Relaxed structures from a DFT study of HI adsorbed on α-cristobalite SiO2(101) with 2.4 OSiMe3 and 2.4 OH per nm²

They can include metastable forms and reference structures, such as a clean host or a free molecule. Learned potentials proposed many of the starting structures, and made any amorphous part.

A slab (C12H49IO64Si36), relaxed in r2SCAN+rVV10 with the first 40 atoms held:
162
Lattice="12.8567 0 0 -2.0524 12.6918 0 0 0 29" pbc="T T F"
H 7.08 2.814 5
H 3.353 5.987 5
H -0.375 9.16 5
H 8.755 12.333 5
H 1.73 0.184 5.474
H 10.859 3.357 5.474
H 7.132 6.53 5.474
H 3.405 9.703 5.474
O 5.86 1.102 6.332
O 2.133 4.275 6.332
O 11.262 7.448 6.332
O 7.535 10.621 6.332
Si 6.589 2.542 6.355
Si 2.862 5.715 6.355
Si -0.866 8.888 6.355
Si 8.264 12.061 6.355
Si 2.254 0.294 6.843
O 9.267 0.518 6.773
Si 11.383 3.467 6.843
O 5.539 3.691 6.773
Si 7.656 6.64 6.843
O 1.812 6.864 6.773
Si 3.929 9.813 6.843
O 10.941 10.037 6.773
O 0 2.816 6.898
O 9.129 5.989 6.898
O 5.402 9.162 6.898
O 1.675 12.335 6.898
Si 5.232 0.017 7.345
O 2.383 1.84 7.29
Si 1.505 3.19 7.345
O 11.512 5.013 7.29
Si 10.634 6.363 7.345
O 7.785 8.186 7.29
Si 6.907 9.536 7.345
O 4.058 11.358 7.29
O 7.806 2.577 7.414
O 4.078 5.75 7.414
O 0.351 8.923 7.414
O 9.48 12.096 7.414
Si 9.103 1.723 7.832
Si 5.377 4.892 7.847
Si 1.648 8.067 7.838
O 10.411 2.67 7.867
O 6.681 5.845 7.865
O 2.956 9.015 7.866
Si 10.779 11.234 7.853
O -0.776 12.193 7.866
O 5.261 0.625 8.841
O 1.535 3.814 8.843
O 10.674 7.005 8.828
O 6.934 10.155 8.846
O 8.873 1.124 9.306
O 5.19 4.295 9.335
O 1.427 7.465 9.315
O 10.603 10.631 9.343
O 9.612 5.072 10.211
O 5.849 8.241 10.248
Si 4.833 0.204 10.342
O 0.502 1.903 10.284
Si 1.137 3.39 10.35
Si 10.248 6.556 10.318
Si 6.497 9.719 10.341
O 2.118 11.422 10.293
O 11.1 0.589 10.623
Si 9.599 1.167 10.74
O 7.382 3.77 10.744
O 3.632 6.899 10.662
Si 5.872 4.335 10.8
Si 2.143 7.512 10.759
O -0.108 10.097 10.838
Si -1.619 10.663 10.833
O 3.743 1.252 10.898
O 9.136 7.566 10.908
O 5.397 10.738 10.946
O 0.023 4.391 10.961
Si 12.556 0.889 11.248
O 6.129 0.265 11.301
O 9.701 2.675 11.319
O 2.416 3.453 11.327
Si 8.886 4.07 11.257
O 11.532 6.604 11.291
Si 5.096 7.227 11.262
O 2.246 9.023 11.322
O 7.76 9.75 11.342
Si 1.402 10.407 11.336
O 5.936 5.852 11.374
O -1.56 12.188 11.388
O 8.744 0.243 11.733
O 5.003 3.416 11.793
O 1.274 6.608 11.765
O 10.334 9.753 11.808
Si 5.32 12.083 11.847
Si 3.644 2.541 11.866
Si -0.084 5.739 11.856
Si 8.991 8.854 11.884
O 12.45 1.495 12.764
O 8.951 4.673 12.76
O 5.031 7.833 12.766
O 1.483 10.982 12.845
H 12.089 2.378 12.897
H 4.622 8.695 12.893
H 8.458 5.475 12.952
H 0.742 11.462 13.233
O 3.39 2.067 13.377
O -0.303 5.362 13.403
O 8.726 8.35 13.381
O 5.143 11.73 13.403
H 7.656 2.169 13.573
H -0.09 8.476 13.588
H 11.071 8.113 13.925
H 5.98 1.775 13.959
H 0.028 0.272 14.118
H 3.868 5.048 14.149
H 6.731 6.068 14.113
H 9.891 0.48 14.233
H 6.373 9.874 14.239
C 7.003 1.736 14.336
C -0.776 8.043 14.323
H 0.946 3.644 14.447
H 2.163 6.865 14.602
H 5.264 4.099 14.656
Si 5.477 12.684 14.737
Si -0.236 6.324 14.77
Si 7.992 8.079 14.844
Si 3.226 2.752 14.884
C 4.222 4.327 14.89
C 7.408 6.313 14.937
H 8.206 5.571 14.986
I -1.453 11.704 14.992
C 9.364 0.015 15.07
C 6.53 9.203 15.084
H 0.901 2.056 15.225
H 7.069 2.381 15.216
C 1.416 3.018 15.206
H 5.615 8.625 15.22
H -0.725 8.676 15.214
H 7.742 11.717 15.225
C 1.508 6.501 15.397
H 10.494 5.41 15.625
H 1.937 5.586 15.798
H 4.198 4.819 15.865
H 6.819 6.207 15.853
H 3.454 11.853 15.86
H 3.438 0.574 16.023
H 9.576 0.612 15.963
C 11.517 5.474 16.003
H 6.678 9.817 15.973
C 4.504 11.952 16.141
H 4.948 1.484 16.156
C 3.863 1.569 16.166
H 1.264 3.485 16.181
H 11.867 4.455 16.176
H 1.516 7.252 16.192
H 10.075 7.756 16.187
C 9.207 8.413 16.212
H 9.559 9.446 16.18
H 4.872 10.96 16.401
H 11.495 5.99 16.965
H 4.555 12.577 17.036
H 3.563 1.914 17.159
H 8.701 8.264 17.17

A slab (C12H49IO64Si36), relaxed in r2SCAN+rVV10 with the first 40 atoms held:
162
Lattice="12.8567 0 0 -2.0524 12.6918 0 0 0 29" pbc="T T F"
H 7.08 2.814 5
H 3.353 5.987 5
H -0.375 9.16 5
H 8.755 12.333 5
H 1.73 0.184 5.474
H 10.859 3.357 5.474
H 7.132 6.53 5.474
H 3.405 9.703 5.474
O 5.86 1.102 6.332
O 2.133 4.275 6.332
O 11.262 7.448 6.332
O 7.535 10.621 6.332
Si 6.589 2.542 6.355
Si 2.862 5.715 6.355
Si -0.866 8.888 6.355
Si 8.264 12.061 6.355
Si 2.254 0.294 6.843
O 9.267 0.518 6.773
Si 11.383 3.467 6.843
O 5.539 3.691 6.773
Si 7.656 6.64 6.843
O 1.812 6.864 6.773
Si 3.929 9.813 6.843
O 10.941 10.037 6.773
O 0 2.816 6.898
O 9.129 5.989 6.898
O 5.402 9.162 6.898
O 1.675 12.335 6.898
Si 5.232 0.017 7.345
O 2.383 1.84 7.29
Si 1.505 3.19 7.345
O 11.512 5.013 7.29
Si 10.634 6.363 7.345
O 7.785 8.186 7.29
Si 6.907 9.536 7.345
O 4.058 11.358 7.29
O 7.806 2.577 7.414
O 4.078 5.75 7.414
O 0.351 8.923 7.414
O 9.48 12.096 7.414
Si 9.104 1.725 7.829
Si 1.649 8.067 7.844
O 10.412 2.671 7.866
Si 5.375 4.889 7.85
O 6.68 5.843 7.866
O 2.956 9.017 7.867
Si 10.776 11.236 7.852
O -0.772 12.185 7.866
O 5.304 0.63 8.835
O 1.562 3.815 8.835
O 10.69 6.984 8.836
O 6.901 10.133 8.862
O 8.866 1.136 9.302
O 5.166 4.286 9.334
O 1.43 7.497 9.336
O 10.553 10.655 9.343
O 0.422 1.909 10.21
O 9.466 5.116 10.188
O 2.052 11.45 10.226
Si 4.799 0.223 10.308
Si 1.072 3.387 10.31
Si 10.178 6.566 10.309
O 5.768 8.274 10.305
Si 6.446 9.741 10.37
O 11.046 0.592 10.681
Si 9.561 1.21 10.749
O 3.694 1.296 10.783
O 7.298 3.738 10.817
Si 5.801 4.34 10.822
O -0.044 4.431 10.828
O 3.552 6.947 10.813
Si 2.057 7.546 10.821
O 9.099 7.646 10.824
O -0.173 10.123 10.797
Si -1.678 10.71 10.834
O 5.367 10.792 10.969
Si 12.517 0.932 11.258
O 9.67 2.729 11.301
Si 8.811 4.098 11.267
Si 5.051 7.25 11.336
Si 1.325 10.461 11.278
O 6.013 0.246 11.366
O 2.299 3.432 11.357
O 5.89 5.866 11.353
O 11.406 6.556 11.356
O 2.127 9.065 11.399
O 7.703 9.77 11.384
O -1.588 12.229 11.39
O 8.648 0.333 11.726
Si 3.555 2.528 11.825
O 4.881 3.454 11.812
Si -0.169 5.693 11.833
O 1.144 6.637 11.782
O 10.285 9.806 11.825
Si 8.96 8.875 11.869
Si 5.264 12.126 11.885
O 12.471 1.6 12.731
H 12.153 2.504 12.829
O 8.9 4.723 12.761
O 5.097 7.815 12.848
O 1.353 11.147 12.768
H 1.128 12.081 12.867
H 8.388 5.514 12.955
H 4.397 8.364 13.224
O 3.302 1.884 13.272
O -0.336 5.14 13.333
O 8.756 8.282 13.343
H 7.579 2.3 13.379
O 5.15 11.853 13.469
H -0.004 8.112 13.762
H 11.108 7.896 13.945
H 8.05 12.126 14
H 10.027 1.181 14.14
H 6.05 1.863 14.128
H 6.562 6.223 14.071
H 2.13 10.305 14.144
H 6.199 9.696 14.183
C 7.13 1.886 14.284
C -0.785 7.732 14.427
C 9.683 0.249 14.594
Si 7.811 0.19 14.653
H 0.808 3.11 14.696
H 3.718 4.506 14.776
Si -0.449 5.939 14.798
Si 8.016 8.112 14.821
Si 3.073 2.127 14.902
C 7.211 6.432 14.924
H 0.728 1.378 14.984
H 7.931 5.618 15.042
H 7.346 2.584 15.097
H 1.996 6.132 15.084
C 6.8 9.481 15.064
H 10.126 5.069 15.179
I 2.808 9.284 15.24
H 4.656 0.267 15.26
C 1.258 2.291 15.258
H 5.091 3.527 15.282
H -0.75 8.336 15.335
H 7.335 10.39 15.342
C 4.014 3.656 15.396
H 10.115 0.19 15.597
H 0.946 12.447 15.574
C 3.709 0.576 15.706
C 11.072 5.033 15.722
C 1.163 5.825 15.72
H 11.358 3.981 15.809
H 6.57 6.413 15.811
H 6.116 9.24 15.881
H 1.368 4.825 16.098
H 9.827 9.211 16.101
H 9.992 7.456 16.215
C 9.275 8.273 16.183
H 1.097 2.475 16.324
C 5.196 12.315 16.335
H 3.812 3.926 16.436
H 4.142 12.047 16.372
H 1.139 6.511 16.571
H 10.915 5.417 16.732
H 5.767 11.457 16.689
H 3.87 0.699 16.779
H 7.411 0.444 17.041
H 8.742 8.287 17.139

A slab (C12H49IO64Si36), relaxed in r2SCAN+rVV10 with the first 40 atoms held:
162
Lattice="12.8567 0 0 -2.0524 12.6918 0 0 0 29" pbc="T T F"
H 7.08 2.814 5
H 3.353 5.987 5
H -0.375 9.16 5
H 8.755 12.333 5
H 1.73 0.184 5.474
H 10.859 3.357 5.474
H 7.132 6.53 5.474
H 3.405 9.703 5.474
O 5.86 1.102 6.332
O 2.133 4.275 6.332
O 11.262 7.448 6.332
O 7.535 10.621 6.332
Si 6.589 2.542 6.355
Si 2.862 5.715 6.355
Si -0.866 8.888 6.355
Si 8.264 12.061 6.355
Si 2.254 0.294 6.843
O 9.267 0.518 6.773
Si 11.383 3.467 6.843
O 5.539 3.691 6.773
Si 7.656 6.64 6.843
O 1.812 6.864 6.773
Si 3.929 9.813 6.843
O 10.941 10.037 6.773
O 0 2.816 6.898
O 9.129 5.989 6.898
O 5.402 9.162 6.898
O 1.675 12.335 6.898
Si 5.232 0.017 7.345
O 2.383 1.84 7.29
Si 1.505 3.19 7.345
O 11.512 5.013 7.29
Si 10.634 6.363 7.345
O 7.785 8.186 7.29
Si 6.907 9.536 7.345
O 4.058 11.358 7.29
O 7.806 2.577 7.414
O 4.078 5.75 7.414
O 0.351 8.923 7.414
O 9.48 12.096 7.414
Si 9.103 1.722 7.832
Si 5.377 4.892 7.848
Si 1.648 8.068 7.84
O 10.41 2.671 7.867
O 6.681 5.846 7.865
O 2.956 9.015 7.866
Si 10.778 11.235 7.854
O -0.774 12.189 7.866
O 5.274 0.629 8.838
O 1.547 3.812 8.841
O 10.673 7.003 8.83
O 6.932 10.155 8.846
O 8.871 1.117 9.302
O 5.191 4.297 9.337
O 1.423 7.48 9.323
O 10.587 10.642 9.348
O 9.568 5.1 10.22
Si 4.826 0.206 10.329
O 0.474 1.9 10.253
Si 1.115 3.381 10.337
Si 10.235 6.57 10.322
O 5.846 8.253 10.264
Si 6.492 9.733 10.343
O 2.102 11.427 10.27
O 11.089 0.571 10.633
Si 9.597 1.17 10.737
O 3.617 6.929 10.683
O 7.362 3.77 10.781
Si 5.853 4.34 10.811
Si 2.121 7.525 10.775
O -0.124 10.111 10.822
Si -1.627 10.696 10.833
O 3.727 1.256 10.866
O 0.004 4.401 10.918
O 9.147 7.611 10.902
O 5.392 10.757 10.941
O 6.1 0.263 11.315
Si 12.54 0.911 11.264
O 9.706 2.689 11.287
O 2.378 3.437 11.339
Si 8.876 4.073 11.265
O 11.513 6.602 11.302
Si 5.086 7.243 11.276
O 7.754 9.776 11.347
Si 1.384 10.426 11.326
O 5.913 5.859 11.38
O 2.206 9.033 11.359
O -1.556 12.213 11.398
O 8.719 0.274 11.737
O 4.966 3.425 11.795
Si -0.099 5.725 11.845
O 1.254 6.606 11.769
O 10.327 9.802 11.84
Si 3.619 2.531 11.852
Si 8.987 8.885 11.889
Si 5.308 12.097 11.851
O 12.432 1.555 12.746
H 12.058 2.437 12.84
O 8.967 4.654 12.775
O 5.033 7.847 12.782
O 1.444 11.018 12.833
H 4.613 8.703 12.914
H 8.421 5.41 13.008
H 0.982 11.834 13.047
O 3.382 2.002 13.349
O -0.312 5.303 13.38
O 8.73 8.389 13.39
O 5.137 11.738 13.407
H 7.612 2.191 13.589
H -0.128 8.39 13.63
H 11.027 7.997 13.908
H 5.945 1.762 13.972
H 6.691 6.093 13.968
H 10.872 10.669 13.97
H 9.885 0.554 14.239
H 3.794 4.967 14.217
H 6.356 9.878 14.225
C 6.968 1.739 14.348
C -0.833 7.947 14.341
H 0.923 3.607 14.422
Si 7.528 0.003 14.739
H 5.194 4.021 14.72
H 2.106 6.757 14.719
Si -0.301 6.223 14.775
C 7.311 6.318 14.841
Si 7.957 8.066 14.825
Si 3.16 2.649 14.869
C 4.146 4.229 14.943
H 0.812 1.951 14.999
H 8.082 5.555 14.958
C 9.364 0.051 15.058
C 1.342 2.896 15.133
C 6.54 9.239 15.088
H 7.022 2.377 15.235
H -0.821 8.577 15.233
I -1.509 11.656 15.164
H 7.76 11.757 15.177
H 5.619 8.693 15.298
H 10.405 5.266 15.517
C 1.415 6.379 15.478
H 6.648 6.226 15.706
H 3.413 0.421 15.915
H 4.097 4.692 15.932
C 11.411 5.328 15.937
H 1.82 5.452 15.876
H 6.751 9.885 15.941
H 3.487 11.793 15.878
H 9.569 0.618 15.971
C 3.781 1.428 16.124
H 1.143 3.259 16.145
H 11.766 4.306 16.086
H 4.868 1.386 16.16
H 9.992 7.584 16.188
C 9.158 8.282 16.227
C 4.53 11.952 16.157
H 1.392 7.113 16.289
H 9.564 9.296 16.26
H 4.944 10.988 16.449
H 11.349 5.808 16.916
H 4.547 12.604 17.034
H 3.426 1.709 17.119
H 8.623 8.112 17.166

A slab (C12H49IO64Si36), relaxed in r2SCAN+rVV10 with the first 40 atoms held:
162
Lattice="12.8567 0 0 -2.0524 12.6918 0 0 0 29" pbc="T T F"
H 7.08 2.814 5
H 3.353 5.987 5
H -0.375 9.16 5
H 8.755 12.333 5
H 1.73 0.184 5.474
H 10.859 3.357 5.474
H 7.132 6.53 5.474
H 3.405 9.703 5.474
O 5.86 1.102 6.332
O 2.133 4.275 6.332
O 11.262 7.448 6.332
O 7.535 10.621 6.332
Si 6.589 2.542 6.355
Si 2.862 5.715 6.355
Si -0.866 8.888 6.355
Si 8.264 12.061 6.355
Si 2.254 0.294 6.843
O 9.267 0.518 6.773
Si 11.383 3.467 6.843
O 5.539 3.691 6.773
Si 7.656 6.64 6.843
O 1.812 6.864 6.773
Si 3.929 9.813 6.843
O 10.941 10.037 6.773
O 0 2.816 6.898
O 9.129 5.989 6.898
O 5.402 9.162 6.898
O 1.675 12.335 6.898
Si 5.232 0.017 7.345
O 2.383 1.84 7.29
Si 1.505 3.19 7.345
O 11.512 5.013 7.29
Si 10.634 6.363 7.345
O 7.785 8.186 7.29
Si 6.907 9.536 7.345
O 4.058 11.358 7.29
O 7.806 2.577 7.414
O 4.078 5.75 7.414
O 0.351 8.923 7.414
O 9.48 12.096 7.414
Si 9.104 1.719 7.843
Si 5.376 4.892 7.846
Si 1.648 8.071 7.832
O 10.409 2.673 7.867
O 6.682 5.842 7.866
O 2.958 9.015 7.865
Si 10.777 11.234 7.851
O -0.775 12.19 7.865
O 5.29 0.637 8.838
O 10.676 6.986 8.836
O 6.98 10.159 8.833
O 1.489 3.8 8.857
O 8.902 1.12 9.326
O 5.166 4.299 9.332
O 1.413 7.494 9.313
O 10.583 10.625 9.334
O 5.934 8.198 10.213
O 2.101 11.404 10.191
Si 4.834 0.174 10.315
O 0.451 1.907 10.324
O 9.638 5.063 10.275
Si 10.272 6.552 10.335
Si 6.536 9.695 10.311
Si 1.107 3.381 10.378
O 3.653 6.961 10.586
O 7.368 3.794 10.704
Si 2.157 7.539 10.739
O 11.08 0.58 10.751
Si 9.573 1.146 10.795
Si 5.85 4.33 10.796
O -0.107 10.07 10.769
Si -1.608 10.665 10.809
O 5.394 10.7 10.849
O 3.735 1.204 10.889
O 9.158 7.569 10.913
O 0.035 4.388 11.064
Si 5.109 7.241 11.227
O 6.091 0.18 11.327
Si 12.564 0.875 11.328
O 2.427 3.426 11.308
Si 8.851 4.067 11.279
O 11.561 6.617 11.299
O 2.23 9.04 11.349
O 7.777 9.761 11.334
Si 1.392 10.421 11.271
O 9.626 2.656 11.384
O 5.885 5.835 11.397
O -1.511 12.183 11.353
O 1.327 6.596 11.732
O 8.688 0.207 11.758
Si 3.642 2.506 11.844
O 5.01 3.369 11.778
O 10.351 9.77 11.808
Si 5.3 11.989 11.822
Si -0.053 5.774 11.901
Si 9.012 8.868 11.875
O 5.005 7.891 12.706
O 8.833 4.674 12.79
H 4.656 8.783 12.804
O 1.435 11.082 12.754
O 12.565 1.412 12.853
H 8.501 5.569 12.915
H 1.044 11.955 12.871
H 11.988 2.141 13.113
H 0.045 8.652 13.187
O 3.393 2.001 13.349
O 5.117 11.456 13.328
O 8.733 8.358 13.363
O -0.241 5.581 13.491
H 7.502 1.771 13.8
H 11.331 8.36 13.915
H 5.781 1.425 13.989
H 2.558 6.923 14.024
C -0.453 8.357 14.113
H 4.164 4.884 14.257
H 1.07 3.809 14.357
C 6.757 1.328 14.467
H 6.227 9.53 14.613
Si 0.159 6.697 14.682
H 5.426 3.781 14.798
H -0.238 9.135 14.85
Si 5.13 12.239 14.801
H 7.591 12.432 14.806
Si 3.229 2.662 14.871
C 1.999 6.775 14.949
I 10.28 3.05 15.048
C 4.402 4.108 14.988
H 5.891 7.84 14.956
Si 8.321 8.248 14.962
H 0.844 2.217 15.071
C 1.451 3.124 15.115
H 7.748 5.841 15.076
H 9.5 6.065 15.062
C 6.533 8.68 15.222
H 6.758 1.921 15.384
H 2.375 5.874 15.435
C 8.563 6.468 15.448
H 2.903 11.348 15.366
H 9.498 10.368 15.485
C 6.836 12.162 15.548
H 2.222 7.62 15.608
C 3.886 11.331 15.841
H 3.043 0.444 15.935
C 9.434 9.377 15.942
H 4.19 10.286 15.94
H 7.082 11.18 15.948
H 4.372 4.568 15.98
H 10.447 8.98 16.019
C 3.624 1.35 16.128
H 11.096 2.078 16.053
H 1.303 3.584 16.095
H 4.676 1.076 16.157
C -0.615 6.195 16.298
H 11.154 6.243 16.302
H 6.358 8.928 16.272
H 8.96 0.193 16.365
H 8.58 6.355 16.535
H -0.327 5.181 16.578
H 3.791 11.749 16.845
H 9.047 9.503 16.956
H 3.343 1.709 17.123
H -0.249 6.873 17.075
